Relaxed surfaces of Mo5Si3 (I4/mcm)

Miller indices refer to the conventional cell with roughly a = 9.6 Å, c = 4.9 Å. A slab's termination, or an adsorbate's site, needn't be the most stable one. Unless it was free, the lattice is the bulk crystal's, which may come from another functional.

A (101) slab (20 Mo and 12 Si atoms), relaxed in RPBE:
32
Lattice="7.3079 0 0 0.8348 7.26 0 0 0 22.7111" pbc="T T F"
Mo 1.382 4.259 7.631
Si 5.643 0.68 7.842
Si 2.038 1.788 7.837
Mo 6.252 5.399 7.989
Mo 4.362 2.942 8.158
Si 3.595 5.393 8.27
Mo 1.48 6.881 8.375
Mo 7.008 2.64 8.823
Mo 3.546 0.313 9.398
Si 0.568 4.887 9.975
Mo 2.626 3.379 10.099
Mo 5.311 4.768 10.193
Si 1.262 1.151 10.255
Mo 6.162 0.015 10.42
Si 4.885 2.183 10.666
Mo 2.643 5.926 11.038
Mo 7.169 2.822 11.673
Si 4.927 6.566 12.046
Mo 2.816 1.474 12.291
Si 0.407 0.337 12.457
Mo 4.501 3.981 12.518
Mo 7.186 5.37 12.612
Si 1.937 3.862 12.737
Mo 5.431 1.175 13.313
Mo 2.804 6.109 13.888
Mo 1.024 1.868 14.336
Si 6.217 3.356 14.441
Mo 5.45 5.807 14.553
Mo 3.56 3.349 14.722
Si 3.334 0.809 14.869
Si 7.775 6.961 14.874
Mo 1.122 4.49 15.08

A (101) slab with CO added as an adsorbate (1 C, 20 Mo, 1 O and 12 Si atoms), relaxed in RPBE with the first 16 atoms held:
34
Lattice="7.3079 0 0 0.8348 7.26 0 0 0 22.7111" pbc="T T F"
Mo 1.382 4.259 6.381
Si 5.643 0.68 6.592
Si 2.038 1.788 6.587
Mo 6.252 5.399 6.739
Mo 4.362 2.942 6.908
Si 3.595 5.393 7.02
Mo 1.48 6.881 7.125
Mo 7.008 2.64 7.573
Mo 3.546 0.313 8.148
Si 0.568 4.887 8.725
Mo 2.626 3.379 8.849
Mo 5.311 4.768 8.943
Si 1.262 1.151 9.005
Mo 6.162 0.015 9.17
Si 4.885 2.183 9.416
Mo 2.643 5.926 9.788
Mo 7.177 2.822 10.427
Si 4.926 6.571 10.781
Mo 2.812 1.471 11.046
Si 0.409 0.34 11.207
Mo 4.503 3.992 11.265
Mo 7.185 5.38 11.337
Si 1.943 3.835 11.557
Mo 5.414 1.167 12.058
Mo 2.789 6.064 12.603
Mo 1.038 1.849 13.1
Si 6.245 3.345 13.147
Mo 5.476 5.783 13.295
Si 3.34 0.751 13.599
Mo 3.606 3.277 13.578
Si 7.776 6.951 13.589
Mo 1.074 4.501 13.945
C 2.876 4.235 15.159
O 2.092 4.724 15.974
